Relaxed structures: P41212 MgAs4(101) on I-42d CuInSe2(103)

2 cells of MgAs4(101) on 3 of CuInSe2(103), with [010] along [3-1-1]; the film is strained by +2.5% and −2.2% in the plane and +0.0% along its normal. The learned potential PET-MAD placed the film on the substrate, for up to three pairs of terminations. DFT then relaxed up to 6 Å on each side of the interface, with the rest of the substrate held and the rest of the film rigid, and the same atoms of each slab alone.

The strained slab of P41212 MgAs4(101) alone (160 As and 40 Mg atoms), relaxed in r2SCAN+rVV10:
200
Lattice="2.893 10.4423 0 -17.3581 0 0 0 0 40.32" pbc="T T F"
As -7.557 4.141 7.456
As -6.11 9.363 7.456
As -9.334 2.521 8.04
As -7.887 7.742 8.041
Mg -5.409 2.991 8.3
Mg -3.962 8.213 8.3
As -11.723 4.972 8.417
As -10.276 10.194 8.417
As -3.011 3.868 8.474
As -1.564 9.089 8.474
As -2.176 1.622 9.076
Mg -14.082 3.959 9.116
As -0.73 6.843 9.075
Mg -12.635 9.18 9.117
As -8.712 0.48 9.348
As -7.266 5.701 9.348
As -0.009 2.479 9.818
As 1.437 7.699 9.818
As -6.424 1.211 9.935
As -10.338 3.692 9.938
As -4.977 6.432 9.934
As -8.891 8.913 9.938
As -13.505 1.548 10.002
As -12.059 6.77 10.002
As -16.844 0.276 10.671
As -3.495 4.647 10.722
As -15.397 5.497 10.672
As -2.048 9.868 10.722
As -3.115 0.938 11.266
As -11.524 2.029 11.281
As -1.668 6.16 11.266
As -10.077 7.25 11.281
Mg -8.543 4.989 11.628
Mg -7.097 10.21 11.628
As -6.8 2.692 11.841
As -5.354 7.913 11.841
As -14.8 0.596 11.882
As -13.354 5.817 11.882
Mg 0.104 4.154 12.009
Mg 1.551 9.375 12.009
Mg -4.254 2.86 12.834
Mg -2.807 8.081 12.834
As -15.119 2.693 13.031
As -13.672 7.914 13.031
As -8.134 1.214 13.245
As -6.687 6.435 13.245
Mg -12.61 3.412 13.412
Mg -11.163 8.633 13.412
As -1.723 3.224 13.681
As -10.083 4.279 13.676
As -0.276 8.445 13.681
As -8.636 9.5 13.676
As -0.789 1.041 14.282
As 0.657 6.262 14.282
As -5.321 4.872 14.518
As -3.874 10.093 14.518
As -4.838 0.986 14.993
As -8.639 2.872 15.03
As -3.391 6.207 14.993
As -7.192 8.094 15.03
As -11.834 1.041 15.067
As -15.963 1.79 15.116
As -10.388 6.262 15.067
As -14.516 7.012 15.116
As -13.662 4.772 15.545
As -12.216 9.993 15.545
As -2.049 4.286 15.841
As -0.602 9.508 15.841
As -1.543 0.334 16.471
As -9.902 1.397 16.473
As -0.097 5.555 16.471
As -8.456 6.618 16.473
Mg -6.836 4.383 16.7
Mg -5.389 9.605 16.7
As -13.145 0.023 16.88
As -11.699 5.245 16.88
As -5.145 2.208 17.073
As -3.699 7.43 17.073
Mg -15.504 3.768 17.244
Mg -14.058 8.989 17.244
Mg -2.619 2.37 17.982
Mg -1.173 7.591 17.982
As -13.489 2.089 18.099
As -12.042 7.31 18.099
As -6.478 0.671 18.359
As -5.031 5.892 18.359
Mg -10.954 2.868 18.525
Mg -9.507 8.089 18.525
As -0.067 2.68 18.795
As -8.427 3.735 18.79
As 1.38 7.901 18.795
As -6.98 8.957 18.79
As -16.491 0.497 19.396
As -15.045 5.719 19.396
As -3.665 4.328 19.632
As -2.218 9.55 19.632
As -3.182 0.442 20.107
As -6.983 2.329 20.144
As -1.735 5.664 20.107
As -5.536 7.55 20.144
As -10.178 0.497 20.181
As -14.307 1.247 20.23
As -8.732 5.718 20.181
As -12.86 6.468 20.23
As -12.006 4.228 20.659
As -10.56 9.449 20.659
As -0.393 3.743 20.955
As 1.054 8.964 20.955
As -8.246 0.854 21.586
As -15.799 5.012 21.585
As -6.8 6.075 21.586
As -14.352 10.233 21.585
Mg -5.18 3.84 21.814
Mg -3.734 9.061 21.814
As -10.043 4.701 21.993
As -8.597 9.922 21.993
As -3.489 1.665 22.186
As -2.043 6.886 22.186
Mg -13.848 3.225 22.357
Mg -12.402 8.446 22.357
Mg -0.963 1.827 23.096
Mg 0.483 7.048 23.096
As -11.833 1.546 23.212
As -10.386 6.767 23.212
As -4.822 0.127 23.473
As -3.375 5.348 23.473
Mg -9.298 2.325 23.639
Mg -7.852 7.546 23.639
As -15.769 2.137 23.908
As -6.771 3.192 23.903
As -14.323 7.358 23.908
As -5.325 8.413 23.903
As -13.389 5.175 24.509
As -11.943 10.396 24.509
As -2.009 3.785 24.746
As -0.562 9.006 24.746
As -0.08 5.12 25.221
As 1.367 10.341 25.221
As -12.651 0.704 25.343
As -5.327 1.786 25.258
As -7.076 5.175 25.295
As -11.204 5.925 25.343
As -3.881 7.007 25.258
As -5.629 10.396 25.295
As -10.351 3.685 25.773
As -8.904 8.906 25.773
As -16.095 3.2 26.068
As -14.649 8.421 26.068
As -6.591 0.311 26.7
As -14.143 4.468 26.698
As -5.144 5.532 26.7
As -12.696 9.689 26.698
Mg -3.524 3.297 26.928
Mg -2.078 8.518 26.928
As -8.387 4.158 27.107
As -6.941 9.379 27.107
As -1.833 1.122 27.3
As -0.387 6.343 27.3
Mg -12.233 2.651 27.478
Mg -10.787 7.872 27.478
Mg -16.651 1.123 28.278
Mg -15.204 6.344 28.278
As -10.18 0.957 28.427
As -8.734 6.178 28.427
As -1.739 4.819 28.523
As -0.293 10.04 28.523
Mg -7.572 1.791 28.695
Mg -6.125 7.012 28.695
As -14.158 1.641 29.071
As -5.093 2.772 29.087
As -12.712 6.862 29.071
As -3.647 7.994 29.087
As -0.184 3.324 29.644
As -11.976 4.573 29.57
As 1.263 8.545 29.644
As -10.53 9.794 29.57
As -3.66 1.244 30.33
As -2.214 6.465 30.33
As -5.288 4.866 30.384
As -9.793 5.163 30.389
As -3.842 10.087 30.384
As -8.346 10.384 30.389
As -15.829 4.768 30.456
As -14.382 9.989 30.456
As -8.344 3.204 30.914
As -6.898 8.425 30.914
As -14.665 2.79 31.226
As -13.219 8.011 31.226
Mg -2.111 3.135 31.262
Mg -0.664 8.357 31.262
As -12.676 4.076 31.844
As -11.23 9.297 31.844
As -4.935 0.017 31.972
Mg -11.143 2.016 31.997
As -3.489 5.238 31.972
Mg -9.697 7.237 31.997
As -6.778 4.539 32.298
As -5.331 9.76 32.298
As -8.776 1.66 32.867
As -7.33 6.881 32.867

The interface (160 As, 42 Cu, 42 In, 40 Mg and 84 Se atoms), relaxed in r2SCAN+rVV10:
368
Lattice="2.893 10.4423 0 -17.3581 0 0 0 0 61.44" pbc="T T F"
Se -9.922 6.345 6.703
Se -4.136 6.345 6.703
Se 1.65 6.345 6.703
Se -15.75 2.144 7.526
Se -9.964 2.144 7.526
Se -4.178 2.144 7.526
In -11.086 4.49 7.762
In -5.3 4.49 7.762
In 0.486 4.49 7.762
Se -13.062 8.426 8.43
Se -7.276 8.426 8.43
Se -1.49 8.426 8.43
In -16.974 0.287 8.756
In -11.188 0.287 8.756
In -5.402 0.287 8.756
Cu -14.662 6.506 8.802
Cu -8.875 6.506 8.802
Cu -3.089 6.506 8.802
Se -13.177 4.542 9.32
Se -7.391 4.542 9.32
Se -1.605 4.542 9.32
Cu -14.594 2.543 9.601
Cu -8.807 2.543 9.601
Cu -3.021 2.543 9.601
Se -13.174 0.664 10.311
Se -7.388 0.664 10.311
Se -1.602 0.664 10.311
In -11.587 8.8 10.52
In -5.801 8.8 10.52
In -0.015 8.8 10.52
Se -9.935 6.852 10.966
Se -4.149 6.852 10.966
Se 1.637 6.852 10.966
In -11.609 4.88 11.372
In -5.823 4.88 11.372
In -0.037 4.88 11.372
Se -15.912 2.746 11.646
Se -10.126 2.746 11.646
Se -4.34 2.746 11.646
Cu -11.575 0.86 12.122
Cu -5.789 0.86 12.122
Cu -0.003 0.86 12.122
Se -13.193 9.291 12.566
Se -7.407 9.291 12.566
Se -1.621 9.291 12.566
Cu -14.465 7.282 12.968
Cu -8.679 7.282 12.968
Cu -2.893 7.282 12.968
Se -13.019 5.418 13.467
Se -7.233 5.418 13.467
Se -1.447 5.418 13.467
In -14.465 3.263 13.772
In -8.679 3.263 13.772
In -2.893 3.263 13.772
Se -12.844 1.254 14.174
Se -7.058 1.254 14.174
Se -1.272 1.254 14.174
In -11.572 9.687 14.576
In -5.786 9.687 14.576
In 0 9.687 14.576
Se -10.126 7.532 14.881
Se -4.34 7.532 14.881
Se 1.446 7.532 14.881
Cu -11.572 5.668 15.381
Cu -5.786 5.668 15.381
Cu 0 5.668 15.381
Se -16.086 3.658 15.783
Se -10.3 3.658 15.783
Se -4.514 3.658 15.783
Cu -11.572 1.649 16.185
Cu -5.786 1.649 16.185
Cu 0 1.649 16.185
Se -13.019 10.227 16.684
Se -7.233 10.227 16.684
Se -1.447 10.227 16.684
In -14.465 8.072 16.989
In -8.679 8.072 16.989
In -2.893 8.072 16.989
Se -12.844 6.063 17.392
Se -7.058 6.063 17.392
Se -1.272 6.063 17.392
In -14.465 4.053 17.794
In -8.679 4.053 17.794
In -2.893 4.053 17.794
Se -13.019 1.898 18.099
Se -7.233 1.898 18.099
Se -1.447 1.898 18.099
Cu -14.465 0.034 18.598
Cu -8.679 0.034 18.598
Cu -2.893 0.034 18.598
Se -10.3 8.467 19
Se -4.514 8.467 19
Se 1.272 8.467 19
Cu -11.572 6.458 19.402
Cu -5.786 6.458 19.402
Cu 0 6.458 19.402
Se -15.912 4.593 19.902
Se -10.126 4.593 19.902
Se -4.34 4.593 19.902
In -11.572 2.439 20.207
In -5.786 2.439 20.207
In 0 2.439 20.207
Se -15.737 0.429 20.609
Se -9.951 0.429 20.609
Se -4.165 0.429 20.609
In -14.465 8.862 21.011
In -8.679 8.862 21.011
In -2.893 8.862 21.011
Se -13.019 6.707 21.316
Se -7.233 6.707 21.316
Se -1.447 6.707 21.316
Cu -14.465 4.843 21.816
Cu -8.679 4.843 21.816
Cu -2.893 4.843 21.816
Se -13.193 2.834 22.218
Se -7.407 2.834 22.218
Se -1.621 2.834 22.218
Cu -14.465 0.824 22.62
Cu -8.679 0.824 22.62
Cu -2.893 0.824 22.62
Se -10.126 9.402 23.119
Se -4.34 9.402 23.119
Se 1.446 9.402 23.119
In -11.572 7.248 23.424
In -5.786 7.248 23.424
In 0 7.248 23.424
Se -9.954 5.25 23.791
Se -4.18 5.232 23.816
Se -15.714 5.258 23.818
In -5.777 3.184 24.234
In -11.587 3.268 24.222
In 0.002 3.261 24.21
Se -16.068 1 24.397
Se -10.116 1.127 24.485
Se -4.296 1.066 24.536
Cu -8.466 9.589 24.847
Cu -2.754 9.558 24.946
Cu -14.501 9.516 25.124
Se -7.378 7.569 25.493
Se -13.047 7.642 25.61
Se -1.516 7.624 25.557
Cu -8.761 5.611 25.82
Cu -3.003 5.759 25.845
Cu -14.564 5.788 25.866
Se -7.364 3.707 26.249
Se -13.139 3.798 26.248
Se -1.463 3.864 26.271
In -14.543 1.59 26.384
In -2.765 1.611 26.632
Se -10.012 10.028 26.63
In -8.811 1.522 26.706
Se -4.177 10 26.879
In -5.312 7.686 27.09
Se 1.432 9.876 27.08
Cu -5.48 4.013 27.569
Cu 0.446 4.292 27.59
In -11.234 7.867 27.646
Se -9.966 5.617 27.856
Se 1.543 6.307 27.854
Cu -11.589 3.749 28.039
Se -4.027 5.752 27.983
In -0.507 8.129 28.172
Se -4.632 2.01 28.435
Se -16.039 2.206 28.369
Cu -11.977 0.312 28.626
Cu -0.071 0.331 28.698
Se -10.307 1.878 28.809
Cu -6.479 0.607 28.906
Mg -14.208 5.613 29.734
As -10.337 9.163 29.871
Mg -15.06 0.569 30.088
As -2.836 8.024 30.067
As -11.886 4.477 30.302
Mg -9.247 4.999 30.467
As -6.623 5.795 30.546
As -7.989 0.377 30.676
Mg -7.658 10.027 30.771
As -5.026 2.342 30.945
As -14.498 9.791 30.862
As -16.093 4.417 31.07
As -1.871 6.228 31.362
As -13.309 7.735 31.366
As -3.217 0.923 31.64
As -14.757 2.548 31.749
As -1.363 2.399 32.043
As -8.373 2.475 32.015
As 0.061 7.541 32.021
As -3.522 9.556 32.017
As -5.169 4.556 32.051
As -6.905 7.68 32.064
As -11.061 8.448 32.135
As -12.518 3.303 32.292
As -10.188 6.237 32.65
As -11.681 1.037 32.674
As -0.109 0.494 33.014
As 1.303 5.71 33.107
As -6.429 2.899 33.401
As -4.913 8.105 33.4
As -14.001 6.948 33.553
Mg -3.332 5.896 33.694
Mg -4.782 0.592 33.803
As -15.507 1.676 33.838
As -9.639 1.483 33.906
As -8.2 6.732 33.947
As -1.69 3.675 34.108
As -0.233 8.845 34.091
Mg -12.015 5.23 34.358
Mg -10.569 10.426 34.383
Mg 2.275 9.012 35.03
Mg 0.807 3.813 35.11
As -9.979 3.538 35.164
As -8.535 8.782 35.182
As -3.001 2.124 35.427
As -1.555 7.345 35.427
Mg -7.478 4.322 35.594
Mg -6.031 9.543 35.594
As -13.949 4.134 35.863
As -4.951 5.189 35.858
As -12.502 9.355 35.863
As -3.504 10.41 35.858
As -13.015 1.951 36.464
As -11.569 7.172 36.464
As -1.635 0.561 36.7
As -0.188 5.782 36.7
As 0.294 1.896 37.175
As -6.702 1.951 37.249
As -3.506 3.782 37.212
As 1.741 7.117 37.175
As -5.256 7.172 37.249
As -2.06 9.004 37.212
As -10.83 2.701 37.298
As -9.384 7.922 37.298
As -9.976 0.461 37.727
As -8.53 5.682 37.727
As -14.275 5.196 38.023
As -12.828 10.418 38.023
As -13.769 1.244 38.653
As -4.77 2.307 38.655
As -12.322 6.465 38.653
As -3.324 7.529 38.655
Mg -3.15 0.072 38.882
Mg -1.704 5.293 38.882
As -8.013 0.934 39.062
As -6.567 6.155 39.062
As -0.013 3.119 39.255
As 1.433 8.34 39.255
Mg -10.372 4.678 39.425
Mg -8.925 9.899 39.425
Mg -14.845 3.28 40.164
Mg -13.399 8.502 40.164
As -8.357 2.999 40.28
As -6.91 8.22 40.28
As -1.345 1.581 40.541
As 0.101 6.802 40.541
Mg -5.822 3.778 40.707
Mg -4.375 8.999 40.707
As -12.293 3.59 40.976
As -3.295 4.645 40.971
As -10.846 8.812 40.976
As -1.848 9.867 40.971
As -11.359 1.407 41.578
As -9.913 6.629 41.578
As -17.337 0.017 41.814
As -15.891 5.238 41.814
As -15.408 1.353 42.289
As -1.851 3.239 42.326
As -13.961 6.574 42.289
As -0.404 8.46 42.326
As -5.046 1.407 42.363
As -9.174 2.157 42.412
As -3.6 6.628 42.363
As -7.728 7.378 42.412
As -6.874 5.138 42.841
As -5.428 10.36 42.841
As -12.619 4.653 43.136
As -11.172 9.874 43.136
As -12.113 0.701 43.767
As -3.114 1.764 43.768
As -10.667 5.922 43.767
As -1.668 6.985 43.768
Mg -0.048 4.75 43.996
Mg 1.399 9.971 43.996
As -6.357 0.39 44.175
As -4.911 5.611 44.175
As -15.715 2.575 44.368
As -14.269 7.796 44.368
Mg -8.716 4.135 44.539
Mg -7.269 9.356 44.539
Mg -13.189 2.737 45.278
Mg -11.743 7.958 45.278
As -6.701 2.456 45.394
As -5.254 7.677 45.394
As -17.048 1.037 45.654
As -15.601 6.258 45.654
Mg -4.166 3.235 45.821
Mg -2.719 8.456 45.821
As -10.637 3.047 46.09
As -1.639 4.102 46.085
As -9.19 8.268 46.09
As -0.192 9.323 46.085
As -9.703 0.864 46.691
As -8.257 6.085 46.691
As -14.235 4.695 46.928
As -12.788 9.916 46.928
As -13.752 0.809 47.403
As -0.195 2.696 47.44
As -12.305 6.03 47.403
As 1.252 7.917 47.44
As -3.39 0.864 47.477
As -7.518 1.614 47.525
As -1.944 6.085 47.477
As -6.072 6.835 47.525
As -5.218 4.595 47.954
As -3.772 9.816 47.954
As -10.963 4.11 48.25
As -9.516 9.331 48.25
As -10.457 0.157 48.88
As -1.458 1.221 48.882
As -9.011 5.378 48.88
As -0.012 6.442 48.882
Mg -15.75 4.207 49.11
Mg -14.303 9.428 49.11
As -3.255 5.068 49.289
As -1.808 10.289 49.289
As -14.059 2.032 49.482
As -12.613 7.253 49.482
Mg -7.015 3.654 49.702
Mg -5.568 8.875 49.702
Mg -11.504 2.162 50.367
Mg -10.057 7.383 50.367
As -5.01 1.929 50.526
As -3.563 7.15 50.526
As -15.427 0.474 50.678
As -13.981 5.695 50.678
Mg -2.503 2.612 50.983
Mg -1.056 7.833 50.983
As -8.982 2.633 51.198
As 0.033 3.472 51.236
As -7.535 7.855 51.198
As 1.48 8.693 51.236
As -12.531 4.169 51.822
As -11.084 9.39 51.822
As -8.057 0.462 51.863
As -6.61 5.683 51.863
As -1.663 0.288 52.586
As -12.288 0.497 52.59
As -15.921 1.981 52.566
As -0.217 5.509 52.586
As -10.841 5.719 52.59
As -14.474 7.202 52.566
As -5.871 1.234 52.687
As -4.424 6.455 52.687
As -3.84 4.123 53.117
As -2.393 9.344 53.117
As -9.355 3.848 53.286
As -7.908 9.069 53.286
As -1.639 3.812 53.654
As -0.193 9.033 53.654
Mg -14.056 3.541 53.824
Mg -12.609 8.762 53.824
As -17.137 0.533 54.099
As -7.354 4.963 54.064
As -15.69 5.755 54.099
As -5.907 10.184 54.064
Mg -10.429 1.777 54.556
Mg -8.983 6.998 54.556
As -12.931 1.338 54.797
As -11.484 6.559 54.797
